Relaxed structures: Fm-3m Au(111) on Pm-3m Rb3AuO(110)

17 cells of Au(111) on 3 of Rb3AuO(110), with [2-31] along [1-10]; the film is strained by +2.6% and −0.9% in the plane and −1.2% along its normal. The learned potential PET-MAD placed the film on the substrate, for up to three pairs of terminations. DFT then relaxed up to 6 Å on each side of the interface, with the rest of the substrate held and the rest of the film rigid, and the same atoms of each slab alone.

The interface (Au103O18Rb54), relaxed in r2SCAN+rVV10:
175
Lattice="0 7.7249 0 -16.3871 0 0 0 0 48" pbc="T T F"
Rb -13.654 2.153 6.723
Rb -8.191 2.153 6.723
Rb -2.729 2.153 6.723
Rb -16.384 7.263 8.134
Rb -10.922 7.263 8.134
Rb -5.46 7.263 8.134
O -13.662 0.12 8.185
O -8.199 0.12 8.185
O -2.737 0.12 8.185
Au -10.926 3.554 8.483
Au -5.463 3.554 8.483
Au -0.001 3.554 8.483
Rb -13.656 5.566 9.899
Rb -8.194 5.566 9.899
Rb -2.731 5.566 9.899
Rb -13.652 1.661 10.402
Rb -8.19 1.661 10.402
Rb -2.727 1.661 10.402
Au -10.925 0 12.06
Au -5.462 0 12.06
Au 0 0 12.06
O -13.656 3.862 12.06
Rb -10.925 3.862 12.06
O -8.194 3.862 12.06
Rb -5.462 3.862 12.06
O -2.731 3.862 12.06
Rb 0 3.862 12.06
Rb -13.656 1.931 13.991
Rb -8.194 1.931 13.991
Rb -2.731 1.931 13.991
Rb -13.656 5.794 13.991
Rb -8.194 5.794 13.991
Rb -2.731 5.794 13.991
O -13.656 0 15.922
Rb -10.925 0 15.922
O -8.194 0 15.922
Rb -5.462 0 15.922
O -2.731 0 15.922
Rb 0 0 15.922
Au -10.925 3.862 15.922
Au -5.462 3.862 15.922
Au 0 3.862 15.922
Rb -13.656 1.931 17.853
Rb -8.194 1.931 17.853
Rb -2.731 1.931 17.853
Rb -13.656 5.794 17.853
Rb -8.194 5.794 17.853
Rb -2.731 5.794 17.853
Au -10.925 0 19.785
Au -5.462 0 19.785
Au 0 0 19.785
O -13.656 3.862 19.785
Rb -10.925 3.862 19.785
O -8.194 3.862 19.785
Rb -5.462 3.862 19.785
O -2.731 3.862 19.785
Rb 0 3.862 19.785
Rb -13.656 1.931 21.716
Rb -8.194 1.931 21.716
Rb -2.731 1.931 21.716
Rb -13.656 5.794 21.716
Rb -8.194 5.794 21.716
Rb -2.731 5.794 21.716
O -13.656 0 23.647
Rb -10.925 0 23.647
O -8.194 0 23.647
Rb -5.462 0 23.647
O -2.731 0 23.647
Rb 0 0 23.647
Au -10.925 3.862 23.647
Au -5.462 3.862 23.647
Au 0 3.862 23.647
Rb -13.65 5.542 25.402
Rb -8.195 5.539 25.401
Rb -2.733 5.544 25.404
Rb -13.665 1.742 25.922
Rb -8.199 1.732 25.926
Rb -2.745 1.743 25.926
Au -10.928 7.485 27.072
Au -5.48 7.484 27.078
Au -0.01 7.489 27.081
O -13.653 3.94 27.484
O -8.196 3.926 27.479
O -2.738 3.946 27.487
Rb -10.94 3.3 28.378
Rb -5.469 3.34 28.38
Rb -0.02 3.349 28.358
Rb -13.647 6.203 28.854
Rb -8.206 6.165 28.863
Rb -2.761 6.217 28.857
Au -3.372 0.161 31.835
Au -0.481 0.597 31.769
Au -13.97 1.051 31.785
Au -11.085 1.528 31.778
Au -8.186 1.968 31.772
Au -5.287 2.396 31.811
Au -2.396 2.869 31.761
Au -15.878 3.309 31.822
Au -12.993 3.776 31.773
Au -10.097 4.254 31.801
Au -7.195 4.658 31.827
Au -4.336 5.13 31.825
Au -6.252 7.405 31.797
Au -1.41 5.569 31.866
Au -14.957 6.049 31.892
Au -12.018 6.511 31.852
Au -9.169 7.003 31.896
Au -15.299 0.012 34.192
Au -12.407 0.455 34.185
Au -9.519 0.932 34.198
Au -6.627 1.35 34.181
Au -3.723 1.816 34.193
Au -0.841 2.255 34.177
Au -14.317 2.718 34.186
Au -11.438 3.174 34.181
Au -8.542 3.629 34.186
Au -5.648 4.068 34.205
Au -2.762 4.527 34.191
Au -16.249 4.972 34.226
Au -13.353 5.438 34.195
Au -10.463 5.894 34.216
Au -7.567 6.351 34.192
Au -4.686 6.807 34.194
Au -1.795 7.264 34.188
Au -7.948 0.283 36.518
Au -5.056 0.738 36.518
Au -2.165 1.192 36.518
Au -15.66 1.646 36.518
Au -12.768 2.101 36.518
Au -9.876 2.555 36.518
Au -6.984 3.01 36.518
Au -4.093 3.464 36.518
Au -1.201 3.918 36.518
Au -14.696 4.373 36.518
Au -11.804 4.827 36.518
Au -8.912 5.282 36.518
Au -6.02 5.736 36.518
Au -3.128 6.191 36.518
Au -0.237 6.645 36.518
Au -13.732 7.099 36.518
Au -10.84 7.554 36.518
Au -3.46 0.124 38.857
Au -0.568 0.578 38.857
Au -14.063 1.032 38.857
Au -11.172 1.487 38.857
Au -8.28 1.941 38.857
Au -5.388 2.396 38.857
Au -2.496 2.85 38.857
Au -15.991 3.305 38.857
Au -13.099 3.759 38.857
Au -10.208 4.213 38.857
Au -7.316 4.668 38.857
Au -4.424 5.122 38.857
Au -1.532 5.577 38.857
Au -15.027 6.031 38.857
Au -12.135 6.485 38.857
Au -9.244 6.94 38.857
Au -6.352 7.394 38.857
Au -12.464 0.424 41.249
Au -9.573 0.879 41.249
Au -6.681 1.333 41.249
Au -3.789 1.788 41.249
Au -0.897 2.242 41.249
Au -14.392 2.696 41.249
Au -11.5 3.151 41.249
Au -8.609 3.605 41.249
Au -5.717 4.06 41.249
Au -2.825 4.514 41.249
Au -16.32 4.968 41.249
Au -13.428 5.423 41.249
Au -10.537 5.877 41.249
Au -7.645 6.332 41.249
Au -4.753 6.786 41.249
Au -1.861 7.241 41.249
Au -15.356 7.695 41.249

The strained slab of Fm-3m Au(111) alone (Au85), relaxed in r2SCAN+rVV10:
85
Lattice="0 7.7249 0 -16.3871 0 0 0 0 23.04" pbc="T T F"
Au -3.357 0.142 6.846
Au -0.463 0.594 6.844
Au -13.958 1.048 6.844
Au -11.068 1.501 6.844
Au -8.179 1.958 6.844
Au -5.286 2.414 6.845
Au -2.39 2.867 6.845
Au -15.885 3.32 6.844
Au -12.995 3.775 6.844
Au -10.101 4.228 6.844
Au -7.208 4.684 6.844
Au -4.316 5.139 6.845
Au -1.426 5.593 6.845
Au -14.923 6.048 6.843
Au -12.029 6.498 6.843
Au -9.138 6.954 6.844
Au -6.249 7.412 6.845
Au -12.392 0.435 9.206
Au -9.501 0.888 9.206
Au -6.609 1.344 9.206
Au -3.717 1.799 9.206
Au -0.824 2.252 9.206
Au -14.319 2.707 9.206
Au -11.427 3.162 9.206
Au -8.536 3.615 9.206
Au -5.644 4.071 9.207
Au -2.751 4.525 9.207
Au -16.246 4.978 9.206
Au -13.356 5.434 9.206
Au -10.464 5.887 9.206
Au -7.572 6.341 9.206
Au -4.681 6.797 9.206
Au -1.789 7.251 9.206
Au -15.284 7.706 9.206
Au -7.932 0.272 11.524
Au -5.04 0.726 11.524
Au -2.148 1.18 11.524
Au -15.643 1.635 11.524
Au -12.752 2.089 11.524
Au -9.86 2.544 11.524
Au -6.968 2.998 11.524
Au -4.076 3.453 11.524
Au -1.184 3.907 11.524
Au -14.68 4.361 11.524
Au -11.788 4.816 11.524
Au -8.896 5.27 11.524
Au -6.004 5.724 11.524
Au -3.112 6.179 11.524
Au -0.22 6.633 11.524
Au -13.716 7.088 11.524
Au -10.824 7.542 11.524
Au -3.444 0.112 13.864
Au -0.552 0.566 13.864
Au -14.047 1.021 13.864
Au -11.155 1.475 13.864
Au -8.264 1.93 13.864
Au -5.372 2.384 13.864
Au -2.48 2.838 13.864
Au -15.975 3.293 13.864
Au -13.083 3.747 13.864
Au -10.191 4.202 13.864
Au -7.299 4.656 13.864
Au -4.408 5.111 13.864
Au -1.516 5.565 13.864
Au -15.011 6.019 13.864
Au -12.119 6.474 13.864
Au -9.227 6.928 13.864
Au -6.336 7.383 13.864
Au -12.448 0.413 16.256
Au -9.556 0.867 16.256
Au -6.664 1.322 16.256
Au -3.773 1.776 16.256
Au -0.881 2.23 16.256
Au -14.376 2.685 16.256
Au -11.484 3.139 16.256
Au -8.592 3.594 16.256
Au -5.7 4.048 16.256
Au -2.809 4.502 16.256
Au -16.304 4.957 16.256
Au -13.412 5.411 16.256
Au -10.52 5.866 16.256
Au -7.628 6.32 16.256
Au -4.737 6.775 16.256
Au -1.845 7.229 16.256
Au -15.34 7.683 16.256
